Relaxed point defects in LiCu3P4Y8O8 (P-3m1)

Each is one defect in a periodic cell, named by the atoms that it adds and removes. Nearby atoms may have rearranged, and its site needn't be the most stable one. Unless it was free, the lattice is the bulk crystal's, which may come from another functional.

Y in place of one P atom (Cu18Li6O48P23Y49, charge +3, atomic moments summing to 0.7 μB), relaxed in r2SCAN:
144
Lattice="11.6312 6.7153 0 0 13.4305 0 0 0 14.1028" pbc="T T T"
O 1.93 1.13 0.832
O 3.862 4.477 0.833
O 5.811 7.832 0.832
O 9.667 7.834 0.826
O 1.926 7.854 0.826
O 7.722 11.146 0.767
O 0 11.196 0.832
O 11.453 11.296 0.801
O 5.803 14.557 0.823
O 9.716 14.601 0.767
O 3.894 11.205 0.979
O 7.749 17.885 0.978
Y 9.491 12.428 1.176
Y 1.974 5.646 1.332
Y 7.727 8.924 1.349
Y 11.603 8.896 1.333
Y 0.012 8.99 1.349
Y 3.876 2.238 1.378
Y 5.805 5.594 1.41
Y 3.882 8.958 1.403
Y 1.935 12.32 1.41
Y 5.833 12.32 1.388
Y 7.754 15.649 1.389
Y 9.69 19.018 1.405
Li 11.258 11.407 2.55
Li 3.93 11.226 3.285
Li 7.75 17.844 3.29
Cu 1.909 1.203 3.523
P 5.726 3.332 3.534
Cu 3.787 4.458 3.524
P 3.863 6.707 3.539
P 7.73 6.698 3.525
P 11.628 6.733 3.54
Cu 5.802 7.833 3.531
Cu 9.652 7.784 3.487
Cu 1.961 7.892 3.487
P 1.942 10.101 3.526
P 5.917 10.073 3.529
Cu 7.928 11.131 3.523
P 7.816 13.395 3.451
P 3.853 13.519 3.535
Cu 9.832 14.432 3.524
Cu 5.869 14.517 3.513
P 9.742 16.703 3.528
Cu 11.628 17.92 3.531
P 0.172 6.58 3.657
P 9.896 9.989 3.656
Y 1.227 3.764 4.228
Y 5.841 5.567 5.645
Y 1.977 12.303 5.646
Y 5.882 12.286 5.646
Y 9.793 12.253 5.647
Y 7.807 15.623 5.644
Y 7.724 8.917 5.672
Y 0.017 8.996 5.672
Y 3.936 9.055 5.657
Y 3.988 15.604 5.688
Y 9.634 18.922 5.657
Y 2.146 5.956 5.85
Y 11.421 8.591 5.852
O 1.929 1.169 6.206
O 0.297 4.303 6.152
O 3.829 4.458 6.205
O 5.805 7.817 6.209
O 0.01 11.209 6.209
O 3.92 11.242 6.163
O 7.822 11.177 6.194
O 5.879 14.512 6.205
O 9.738 14.498 6.193
O 7.732 17.844 6.161
O 9.538 7.677 6.311
O 1.997 8.044 6.311
O 5.807 5.57 7.887
O 3.94 9.011 7.924
O 7.721 8.956 7.944
O 9.825 12.234 7.851
O 1.956 12.331 7.888
O 5.86 12.285 7.888
O 3.926 15.64 7.925
O 7.799 15.642 7.887
O 11.611 15.693 7.944
O 9.674 18.941 7.924
O 1.986 5.719 7.992
O 11.547 8.848 7.994
Y 0.067 4.437 8.49
Y 3.902 4.435 8.509
Y 5.815 7.834 8.49
Y 0 11.19 8.491
Y 3.906 11.219 8.478
Y 7.796 11.166 8.474
Y 1.987 14.548 8.509
Y 5.851 14.528 8.491
Y 9.734 14.524 8.474
Y 7.744 17.868 8.477
Y 9.584 7.768 8.589
Y 1.94 7.958 8.589
P 1.928 3.362 10.529
Cu 1.95 5.607 10.542
Cu 11.627 8.937 10.541
Cu 5.814 12.318 10.544
P 7.753 13.43 10.534
Cu 7.747 15.666 10.543
P 5.822 3.36 10.563
Cu 5.812 5.587 10.571
P 0.001 6.712 10.57
P 3.888 6.727 10.627
P 7.743 6.681 10.573
Cu 3.894 8.97 10.594
P 1.961 10.097 10.573
P 5.812 10.088 10.587
P 9.694 10.072 10.57
Cu 1.944 12.317 10.572
Cu 9.695 12.309 10.571
P 3.877 13.422 10.563
P 9.677 16.782 10.587
Cu 9.686 19.003 10.595
P 11.625 20.128 10.628
Li 7.742 8.933 10.84
Li 0.011 8.973 10.839
Li 3.876 2.238 10.854
Y 7.694 11.186 12.594
Y 11.595 11.212 12.625
Y 9.667 14.604 12.594
Y 1.913 1.104 12.663
Y 3.877 4.505 12.663
Y 7.744 4.47 12.685
Y 1.961 7.836 12.653
Y 5.781 7.811 12.673
Y 9.702 7.812 12.654
Y 0.001 11.233 12.673
Y 3.878 11.202 12.685
Y 5.827 14.542 12.663
O 3.866 2.244 13.133
O 7.741 8.922 13.13
O 0.02 8.98 13.13
O 9.588 12.371 13.128
O -0.001 2.26 13.236
O 1.919 5.585 13.236
O 5.828 5.575 13.282
O 9.663 5.581 13.279
O 3.874 8.985 13.278
O 1.964 12.308 13.282
O 5.791 12.319 13.259
O 7.734 15.685 13.259

Y in place of one P atom (Cu18Li6O48P23Y49, charge +1, atomic moments summing to 2.2 μB), loosely relaxed in r2SCAN:
144
Lattice="11.6312 6.7153 0 0 13.4305 0 0 0 14.1028" pbc="T T T"
O 3.895 4.49 0.804
O 5.828 7.833 0.836
O 9.649 7.825 0.811
O 1.925 7.875 0.812
O 0.007 11.18 0.835
O 7.688 11.158 0.755
O 11.389 11.331 0.752
O 1.936 14.525 0.802
O 5.793 14.562 0.817
O 9.689 14.623 0.755
O 3.881 11.189 0.97
O 7.757 17.905 0.97
Y 9.447 12.452 1.158
Y 1.996 5.638 1.34
Y 11.622 8.879 1.337
Y 3.843 2.257 1.408
Y 5.806 5.594 1.426
Y 3.886 8.942 1.426
Y 7.741 8.939 1.369
Y 0.006 8.97 1.368
Y 1.935 12.318 1.424
Y 5.802 12.331 1.409
Y 7.729 15.67 1.41
Y 9.706 19.023 1.427
Li 11.182 11.45 2.489
Li 3.917 11.209 3.323
Li 7.759 17.864 3.327
P 7.793 13.409 3.441
P 0.024 0.017 3.544
Cu 1.927 1.213 3.524
P 5.747 3.346 3.532
Cu 3.787 4.438 3.527
P 3.877 6.686 3.543
P 7.759 6.712 3.535
Cu 5.816 7.826 3.539
Cu 9.689 7.799 3.522
Cu 1.967 7.854 3.522
P 1.943 10.069 3.535
P 5.901 10.068 3.525
Cu 0.009 11.198 3.539
Cu 7.89 11.152 3.517
P 3.853 13.494 3.533
Cu 5.843 14.532 3.539
Cu 9.796 14.453 3.517
P 9.739 16.719 3.525
P 0.13 6.611 3.618
P 9.846 10.012 3.618
Y 1.122 3.823 3.991
Y 3.929 8.993 5.648
Y 9.8 12.249 5.633
Y 5.854 12.296 5.629
Y 7.784 15.641 5.628
Y 9.684 18.961 5.648
Y 3.868 2.244 5.675
Y 5.866 5.576 5.655
Y 0.024 8.95 5.657
Y 7.767 8.935 5.656
Y 1.98 12.277 5.656
Y 2.125 5.769 5.845
Y 11.572 8.704 5.849
O 0.163 4.381 6.178
O 5.835 7.83 6.216
O 0.013 11.176 6.216
O 3.921 11.197 6.168
O 7.805 11.188 6.194
O 5.851 14.528 6.196
O 9.721 14.508 6.193
O 7.772 17.865 6.166
O 3.964 4.515 6.302
O 9.626 7.739 6.297
O 1.988 7.937 6.297
O 1.949 14.455 6.303
O 5.882 5.607 7.924
O 3.928 8.975 7.92
O 7.75 8.96 7.938
O 1.962 12.248 7.925
O 5.845 12.291 7.881
O 9.785 12.257 7.867
O 3.901 15.654 7.941
O 7.786 15.652 7.88
O 11.622 15.666 7.938
O 9.7 18.968 7.92
O 1.991 5.659 8.011
O 11.601 8.874 8.014
Y 0.053 4.446 8.492
Y 3.937 4.443 8.541
Y 5.843 7.84 8.488
Y 0.009 11.163 8.488
Y 3.908 11.186 8.473
Y 7.791 11.178 8.464
Y 1.997 14.513 8.542
Y 5.834 14.539 8.462
Y 9.722 14.522 8.463
Y 7.773 17.882 8.472
Y 9.622 7.785 8.564
Y 1.945 7.917 8.563
Cu 1.952 5.605 10.545
Cu 11.628 8.937 10.545
Cu 5.81 12.318 10.532
P 7.741 13.437 10.524
Cu 7.745 15.67 10.532
P 1.93 3.361 10.556
P 5.827 3.365 10.565
Cu 5.833 5.596 10.577
P 3.896 6.723 10.627
P 7.764 6.691 10.581
Cu 3.9 8.96 10.589
P 1.963 10.073 10.581
P 5.813 10.087 10.576
P 9.695 10.075 10.566
Cu 1.947 12.294 10.577
Cu 9.686 12.314 10.571
P 0.002 13.408 10.627
P 3.875 13.415 10.566
P 11.629 13.424 10.566
P 9.68 16.781 10.575
Cu 9.698 19.002 10.589
Li 7.749 8.939 10.839
Li 0.01 8.963 10.838
Li 3.88 15.667 10.861
Y 7.674 11.191 12.592
Y 11.588 11.216 12.629
Y 9.653 14.618 12.592
Y 3.879 4.507 12.665
Y 7.75 4.479 12.694
Y 1.962 7.835 12.66
Y 5.788 7.813 12.684
Y 9.703 7.812 12.66
Y 0.004 11.225 12.683
Y 3.874 11.192 12.694
Y 1.913 14.531 12.664
Y 5.819 14.547 12.674
O 3.865 2.245 13.129
O 7.741 8.933 13.125
O 0.011 8.974 13.125
O 9.539 12.399 13.106
O 1.92 5.586 13.229
O 11.63 8.972 13.228
O 5.846 5.588 13.278
O 3.885 8.976 13.283
O 1.962 12.286 13.278
O 5.772 12.324 13.26
O 7.721 15.699 13.26
O 9.676 19.006 13.284

Y in place of one P atom (Cu18Li6O48P23Y49, charge -1, atomic moments summing to 0.6 μB), loosely relaxed in r2SCAN:
144
Lattice="11.6312 6.7153 0 0 13.4305 0 0 0 14.1028" pbc="T T T"
O 4.008 4.519 0.788
O 9.616 7.719 0.788
O 5.857 7.863 0.838
O 1.999 7.956 0.787
O 7.588 11.112 0.773
O 1.966 14.415 0.788
O 9.678 14.733 0.773
O 11.626 17.856 0.837
O 5.583 14.684 0.864
O 7.748 4.477 0.994
O 3.873 11.196 0.995
Y 9.258 12.562 1.241
Y 5.835 5.624 1.447
Y 2.197 5.76 1.367
Y 11.617 8.647 1.367
Y 0.004 8.914 1.355
Y 3.932 8.976 1.44
Y 7.789 8.969 1.356
Y 1.923 12.28 1.448
Y 5.8 12.439 1.389
Y 7.635 15.618 1.389
Y 9.699 18.966 1.439
Y 3.623 2.384 1.506
O 1.323 3.713 1.681
Li 11.376 11.34 1.741
Li 3.907 11.222 3.266
Li 7.743 17.866 3.27
P 0.05 6.586 3.378
P 9.828 10.092 3.375
P 3.915 6.767 3.542
Cu 1.914 7.84 3.524
Cu 5.844 7.866 3.528
Cu 9.675 7.851 3.523
Cu 7.843 11.186 3.516
P 7.721 13.449 3.523
Cu 9.741 14.476 3.516
Cu 5.766 14.579 3.53
Cu 11.618 17.865 3.527
P 11.604 20.085 3.543
P 5.723 3.4 3.576
P 7.768 6.721 3.573
P 1.94 10.057 3.572
P 5.886 10.097 3.575
P 3.797 13.489 3.576
P 9.705 16.715 3.575
Cu 1.844 1.242 3.717
Cu 3.721 4.495 3.719
Y 0.934 3.935 3.793
Y 3.848 2.253 5.629
Y 7.731 8.936 5.64
Y 0.001 8.982 5.641
Y 3.915 9.009 5.628
Y 5.83 12.322 5.618
Y 9.767 12.267 5.568
Y 7.753 15.649 5.618
Y 9.661 18.962 5.628
Y 5.881 5.597 5.657
Y 1.971 12.253 5.657
Y 2.19 5.801 5.804
Y 11.578 8.635 5.803
O 0.28 4.315 6.009
O 5.825 7.844 6.228
O 3.915 11.204 6.196
O 7.834 11.188 6.169
O 9.734 14.48 6.169
O 5.813 14.551 6.212
O 7.762 17.867 6.196
O 11.628 17.894 6.228
O 3.973 4.523 6.299
O 9.606 7.761 6.275
O 1.955 7.946 6.275
O 1.944 14.442 6.299
O 9.831 12.231 7.798
O 5.876 5.616 7.935
O 3.906 8.971 7.916
O 7.735 8.975 7.915
O 1.949 12.248 7.935
O 5.861 12.294 7.876
O 7.79 15.636 7.876
O 3.882 15.666 7.918
O 11.601 15.672 7.915
O 9.692 18.991 7.915
O 1.98 5.652 7.975
O 11.603 8.886 7.975
Y 7.803 11.175 8.45
Y 9.729 14.515 8.45
Y 0.073 4.433 8.455
Y 3.929 4.438 8.537
Y 9.614 7.813 8.548
Y 1.917 7.911 8.548
Y 5.834 7.855 8.495
Y 3.907 11.189 8.479
Y 1.999 14.522 8.538
Y 5.813 14.549 8.461
Y 7.772 17.881 8.478
Y 11.621 17.877 8.495
P 1.925 3.364 10.532
P 5.813 3.369 10.544
P 9.7 10.082 10.531
Cu 5.804 12.328 10.547
P 3.865 13.425 10.545
P 7.742 13.436 10.55
P 11.626 13.418 10.531
Cu 7.733 15.669 10.546
Cu 1.946 5.603 10.554
Cu 5.837 5.605 10.566
P 3.891 6.727 10.619
P 7.765 6.718 10.567
Cu 11.628 8.943 10.554
Cu 3.895 8.967 10.579
P 1.94 10.06 10.567
P 5.819 10.095 10.563
Cu 1.94 12.287 10.567
Cu 9.688 12.314 10.57
P 9.674 16.773 10.563
Cu 9.69 19.004 10.579
P 11.627 20.126 10.619
Li 3.868 2.243 10.967
Li 7.76 8.974 10.978
Li 11.615 15.652 10.98
Y 3.899 4.519 12.667
Y 7.745 4.504 12.695
Y 1.977 7.836 12.66
Y 5.8 7.833 12.685
Y 9.708 7.799 12.661
Y 3.848 11.184 12.696
Y 11.58 11.22 12.684
Y 7.667 11.283 12.656
Y 1.912 14.509 12.667
Y 5.797 14.559 12.744
Y 9.568 14.578 12.656
Y 11.623 17.92 12.684
O 3.79 2.288 13.072
O 0.005 8.942 13.085
O 7.766 8.954 13.085
O 9.639 12.341 13.146
O 1.952 5.609 13.25
O 11.626 8.935 13.25
O 5.664 12.343 13.249
O 7.649 15.783 13.249
O 5.872 5.632 13.271
O 3.92 8.987 13.272
O 1.934 12.243 13.272
O 9.684 18.972 13.272

Y in place of one P atom (Cu18Li6O48P23Y49, charge -3, atomic moments summing to 0.7 μB), loosely relaxed in r2SCAN:
144
Lattice="11.6312 6.7153 0 0 13.4305 0 0 0 14.1028" pbc="T T T"
O 4.008 4.507 0.783
O 9.64 7.722 0.795
O 5.865 7.871 0.831
O 1.998 7.951 0.774
O 7.587 11.085 0.785
O 1.963 14.427 0.802
O 9.693 14.769 0.782
O 11.624 17.862 0.838
O 5.538 14.696 0.868
O 7.749 4.506 1.001
O 3.852 11.182 1.007
Y 9.24 12.583 1.222
Y 0.012 8.914 1.343
Y 7.804 8.968 1.35
Y 5.826 5.637 1.438
Y 2.203 5.762 1.357
Y 11.628 8.679 1.407
Y 3.929 8.961 1.434
Y 1.919 12.287 1.447
Y 5.83 12.448 1.362
Y 7.622 15.586 1.359
Y 9.707 18.975 1.435
Y 3.625 2.387 1.518
O 1.306 3.749 1.715
Li 11.359 11.368 1.776
Li 3.912 11.219 3.213
Li 7.739 17.86 3.194
P 0.019 6.6 3.37
P 9.838 10.076 3.384
P 3.938 6.773 3.505
Cu 1.91 7.815 3.533
Cu 9.669 7.833 3.521
Cu 5.859 7.885 3.523
Cu 7.861 11.189 3.499
P 7.719 13.446 3.508
Cu 9.72 14.496 3.505
Cu 5.753 14.559 3.519
Cu 11.628 17.863 3.524
P 11.608 20.087 3.543
P 5.742 3.38 3.568
P 7.762 6.71 3.571
P 1.945 10.044 3.558
P 5.893 10.111 3.574
P 3.776 13.484 3.58
P 9.701 16.734 3.582
Cu 1.834 1.281 3.737
Cu 3.757 4.492 3.702
Y 0.943 4.05 3.871
Y 3.933 8.962 5.646
Y 7.764 8.965 5.638
Y 5.828 12.304 5.616
Y 9.773 12.258 5.592
Y 3.867 15.655 5.641
Y 7.743 15.656 5.613
Y 11.607 15.695 5.64
Y 9.653 18.954 5.628
Y 5.867 5.632 5.677
Y 1.973 12.244 5.654
Y 2.397 5.877 5.808
Y 11.554 8.617 5.808
O 0.09 4.229 6.043
O 5.909 7.892 6.222
O 3.912 11.206 6.197
O 7.827 11.201 6.184
O 5.826 14.53 6.216
O 9.715 14.485 6.172
O 7.764 17.863 6.204
O 11.623 17.896 6.228
O 4.029 4.415 6.301
O 9.591 7.74 6.283
O 1.891 8.011 6.253
O 1.943 14.433 6.294
O 9.799 12.257 7.824
O 1.938 5.599 7.943
O 5.918 5.619 7.942
O 3.911 9.005 7.923
O 7.756 8.987 7.926
O 1.941 12.239 7.933
O 5.859 12.292 7.88
O 3.878 15.633 7.932
O 7.781 15.631 7.878
O 11.58 15.675 7.921
O 9.693 18.984 7.922
O 11.609 8.842 7.987
Y 0.047 4.417 8.419
Y 3.935 4.44 8.527
Y 1.928 7.884 8.512
Y 5.824 7.852 8.474
Y 3.905 11.196 8.474
Y 7.8 11.175 8.465
Y 1.996 14.509 8.535
Y 5.809 14.543 8.466
Y 9.723 14.516 8.456
Y 7.776 17.873 8.479
Y 11.618 17.868 8.495
Y 9.613 7.811 8.555
P 1.934 3.354 10.518
P 5.808 3.374 10.528
Cu 1.946 5.591 10.528
P 0.003 6.7 10.515
P 9.708 10.08 10.522
P 3.859 13.417 10.544
Cu 0.004 2.227 10.556
Cu 5.84 5.612 10.554
P 3.888 6.723 10.588
P 7.766 6.73 10.573
Cu 3.889 8.964 10.563
P 1.929 10.049 10.559
P 5.818 10.089 10.564
Cu 1.935 12.278 10.572
Cu 5.798 12.322 10.562
Cu 9.692 12.314 10.592
P 7.737 13.437 10.561
Cu 7.726 15.674 10.561
P 9.67 16.774 10.569
Cu 9.688 19.007 10.583
P 11.628 20.124 10.63
Li 7.768 8.995 11.004
Li 11.597 15.638 10.995
Li 3.878 15.661 10.982
Y 3.905 4.511 12.659
Y 7.746 4.535 12.701
Y 1.97 7.827 12.651
Y 5.806 7.842 12.682
Y 9.726 7.815 12.673
Y 3.824 11.167 12.701
Y 11.6 11.216 12.685
Y 7.67 11.348 12.68
Y 1.914 14.514 12.678
Y 9.509 14.551 12.679
Y 11.62 17.916 12.688
Y 5.84 14.525 12.761
O 3.778 2.293 13.06
O 0.015 8.948 13.083
O 7.777 8.946 13.088
O 9.71 12.303 13.129
O 1.977 5.602 13.237
O 5.603 12.309 13.239
O 7.627 15.852 13.236
O 0.013 2.23 13.264
O 5.861 5.642 13.264
O 3.919 8.971 13.264
O 1.927 12.251 13.275
O 9.693 18.983 13.271

Y in place of one P atom (Cu18Li6O48P23Y49, charge -5, atomic moments summing to 2 μB), relaxed in r2SCAN:
144
Lattice="11.6312 6.7153 0 0 13.4305 0 0 0 14.1028" pbc="T T T"
O 10.826 10.808 0.637
O 9.663 7.735 0.792
O 5.977 7.92 0.846
O 1.887 8.004 0.831
O 7.635 11.073 0.764
O 0.013 11.183 0.838
O 1.937 14.497 0.823
O 5.632 14.64 0.844
O 9.743 14.713 0.776
O 3.97 4.374 0.857
O 3.86 11.213 1.015
O 7.789 17.925 1.007
Y 9.327 12.517 1.157
Y 7.845 8.967 1.331
Y 5.76 5.677 1.407
Y 2.327 5.806 1.405
Y 11.585 8.81 1.356
Y 3.934 8.871 1.398
Y 0.004 8.977 1.362
Y 5.887 12.41 1.358
Y 7.671 15.564 1.365
Y 9.722 18.994 1.439
Y 3.777 2.259 1.455
Y 1.931 12.325 1.458
Li 11.341 11.392 2.172
Li 3.933 11.22 3.128
Li 7.734 17.863 3.106
P 0.056 6.635 3.417
P 4.003 6.798 3.522
Cu 1.957 7.834 3.546
Cu 9.693 7.802 3.527
Cu 5.91 7.916 3.512
Cu 0.015 11.155 3.537
Cu 7.912 11.174 3.48
P 0.004 13.384 3.536
P 7.759 13.427 3.482
Cu 9.741 14.5 3.488
Cu 1.826 1.365 3.601
P 5.765 3.361 3.555
Cu 3.773 4.489 3.583
P 7.783 6.701 3.57
P 9.86 10.026 3.572
P 1.972 10.062 3.571
P 5.921 10.137 3.567
P 3.773 13.502 3.566
Cu 5.784 14.53 3.566
P 9.71 16.742 3.564
Y 0.978 4.115 4.181
Y 3.794 2.289 5.615
Y 0.003 8.958 5.63
Y 3.969 8.974 5.635
Y 7.811 8.979 5.643
Y 1.995 12.245 5.641
Y 5.822 12.308 5.624
Y 9.701 12.272 5.636
Y 7.752 15.669 5.613
Y 9.683 18.94 5.628
Y 5.935 5.643 5.67
Y 2.562 5.877 5.802
Y 11.573 8.624 5.815
O 5.936 7.906 6.227
O 1.938 8.011 6.245
O 11.437 10.934 6.173
O 0.012 11.168 6.22
O 3.931 11.2 6.2
O 7.773 11.214 6.224
O 5.847 14.528 6.195
O 9.708 14.518 6.187
O 7.794 17.864 6.209
O 4.188 4.422 6.336
O 9.615 7.701 6.299
O 1.931 14.374 6.306
O 1.965 5.602 7.926
O 3.94 8.991 7.919
O 7.791 8.989 7.932
O 1.959 12.208 7.936
O 5.838 12.305 7.895
O 9.731 12.307 7.879
O 3.876 15.631 7.913
O 7.773 15.646 7.883
O 11.61 15.659 7.905
O 9.718 18.958 7.927
O 5.969 5.659 7.953
O 11.616 8.814 8.006
Y 0.033 4.427 8.416
Y 5.803 14.553 8.442
Y 3.953 4.423 8.535
Y 1.94 7.869 8.502
Y 5.859 7.86 8.483
Y 0.014 11.133 8.49
Y 3.909 11.179 8.482
Y 7.786 11.183 8.495
Y 2.005 14.509 8.526
Y 9.73 14.528 8.47
Y 7.789 17.881 8.488
Y 9.629 7.792 8.558
Cu 0.009 2.211 10.533
P 1.945 3.344 10.519
P 5.818 3.368 10.514
Cu 1.947 5.576 10.546
P 0.02 6.699 10.483
P 9.703 10.07 10.532
Cu 1.958 12.273 10.549
Cu 5.795 12.319 10.549
P 3.869 13.434 10.547
Cu 7.738 15.678 10.532
Cu 5.841 5.604 10.582
P 3.885 6.706 10.623
P 7.78 6.711 10.578
Cu 3.896 8.948 10.591
P 1.947 10.043 10.558
P 5.824 10.081 10.55
Cu 9.702 12.318 10.606
P 0.011 13.386 10.6
P 7.734 13.441 10.553
P 9.701 16.752 10.558
Cu 9.703 18.982 10.573
Li 3.897 2.259 11.054
Li 0.019 8.902 11.051
Li 7.75 8.966 11.061
Y 7.781 4.517 12.717
Y 3.868 4.6 12.747
Y 2.054 7.748 12.738
Y 5.72 7.774 12.74
Y 9.725 7.779 12.655
Y 11.537 11.114 12.698
Y 0.021 11.201 12.688
Y 3.828 11.197 12.719
Y 7.682 11.348 12.656
Y 1.939 14.504 12.675
Y 5.896 14.506 12.736
Y 9.532 14.58 12.66
O 3.824 2.26 13.093
O 7.802 8.937 13.075
O 0.012 8.972 13.089
O 9.714 12.406 13.054
O 0.043 2.098 13.188
O 5.644 12.285 13.232
O 7.664 15.84 13.242
O 5.932 5.552 13.269
O 3.914 9.072 13.264
O 1.935 12.284 13.29
O 9.721 18.98 13.272
O 1.756 5.492 13.366

Cu in place of one O atom (Cu19Li6O47P24Y48, charge +1), loosely relaxed in r2SCAN:
144
Lattice="11.6312 6.7153 0 0 13.4305 0 0 0 14.1028" pbc="T T T"
O 3.96 4.471 0.779
O 9.64 7.778 0.78
O 1.966 7.92 0.78
O 5.847 7.86 0.812
O 0.002 11.165 0.812
O 7.67 11.189 0.779
O 1.991 14.493 0.779
O 5.788 14.575 0.814
O 9.66 14.634 0.779
O 7.754 4.487 0.914
O 3.875 11.198 0.913
Y 0 2.002 1.378
Y 3.861 2.256 1.364
Y 5.843 5.618 1.401
Y 2.153 5.727 1.379
Y 3.905 8.977 1.401
Y 7.773 8.974 1.362
Y 1.941 12.288 1.402
Y 5.783 12.331 1.399
Y 9.479 12.441 1.38
Y 7.729 15.699 1.399
Y 11.629 15.657 1.364
Y 9.693 19.001 1.402
Cu 11.627 11.203 2.127
P 1.862 3.411 3.408
Li 7.755 4.486 3.439
P 0.002 6.63 3.411
P 9.777 10.127 3.409
Li 3.877 11.2 3.443
Cu 1.928 1.171 3.519
P 5.779 3.367 3.526
Cu 3.834 4.472 3.521
P 3.895 6.732 3.499
P 7.781 6.757 3.527
Cu 1.904 7.809 3.518
Cu 5.826 7.847 3.506
Cu 9.705 7.889 3.519
P 1.924 10.042 3.527
P 5.857 10.084 3.524
Cu 0.002 11.189 3.507
Cu 7.799 11.187 3.523
P 0.003 13.419 3.5
P 7.742 13.446 3.504
P 3.858 13.471 3.526
Cu 9.725 14.526 3.52
Cu 5.807 14.563 3.503
P 9.711 16.761 3.526
Li 0.004 4.484 4.317
Y 5.827 5.601 5.619
Y 9.689 5.593 5.618
Y 3.886 8.972 5.619
Y 7.74 8.955 5.627
Y 1.946 12.313 5.619
Y 5.802 12.318 5.618
Y 3.895 15.667 5.626
Y 7.748 15.69 5.618
Y 11.629 15.694 5.628
Y 2.017 5.651 5.676
Y 11.63 8.872 5.674
Y 9.619 12.362 5.672
O 0.005 4.483 6.136
O 7.756 4.488 6.142
O 3.875 11.2 6.142
O 1.943 1.129 6.192
O 3.879 4.48 6.191
O 1.937 7.849 6.192
O 5.823 7.844 6.193
O 9.687 7.842 6.192
O 0.002 11.195 6.193
O 7.752 11.198 6.191
O 5.812 14.559 6.195
O 9.693 14.561 6.192
O 0.001 2.237 7.891
O 3.878 2.247 7.896
O 1.945 5.609 7.892
O 5.819 5.602 7.873
O 9.689 5.606 7.873
O 0.001 8.967 7.898
O 3.874 8.967 7.873
O 7.749 8.959 7.896
O 1.941 12.318 7.874
O 5.814 12.317 7.873
O 9.686 12.325 7.89
O 7.754 15.68 7.873
Y 7.754 4.484 8.446
Y 3.877 11.203 8.446
Y 3.887 4.462 8.475
Y 9.665 7.848 8.476
Y 1.923 7.864 8.475
Y 5.824 7.85 8.461
Y 7.744 11.175 8.474
Y 11.629 11.199 8.454
Y 1.965 14.561 8.476
Y 5.8 14.566 8.461
Y 9.708 14.581 8.474
Y 11.628 17.903 8.461
P 1.923 3.374 10.542
P 5.817 3.378 10.536
Cu 5.822 5.61 10.541
Cu 9.693 5.598 10.543
P 7.757 6.714 10.538
Cu 3.883 8.966 10.542
P 1.948 10.084 10.538
P 5.809 10.092 10.537
P 9.703 10.091 10.542
Cu 1.937 12.312 10.542
Cu 5.808 12.326 10.541
Cu 9.692 12.32 10.549
P 3.866 13.431 10.537
P 11.628 13.425 10.543
Cu 7.744 15.681 10.541
P 9.679 16.797 10.538
Cu 1.939 5.607 10.551
P 3.878 6.727 10.583
P 11.629 6.721 10.584
Cu 11.629 8.961 10.554
P 7.748 13.442 10.582
Li 0 8.96 10.847
Li 3.873 2.249 10.86
Li 7.755 8.963 10.855
Y 3.895 4.515 12.642
Y 1.971 7.846 12.642
Y 9.705 7.814 12.643
Y 7.733 11.226 12.641
Y 1.924 14.527 12.643
Y 9.659 14.564 12.64
Y 7.753 4.485 12.66
Y 5.799 7.836 12.658
Y 3.876 11.201 12.66
Y 11.627 11.201 12.689
Y 5.826 14.551 12.658
Y 11.629 17.931 12.658
O 3.866 2.253 13.1
O 0.001 8.95 13.105
O 7.763 8.966 13.102
O 5.851 5.617 13.243
O 3.904 8.987 13.244
O 1.945 12.282 13.244
O 5.78 12.333 13.243
O 7.724 15.701 13.243
O 9.684 18.999 13.245
O 0 2.259 13.26
O 1.93 5.599 13.261
O 9.696 12.318 13.259
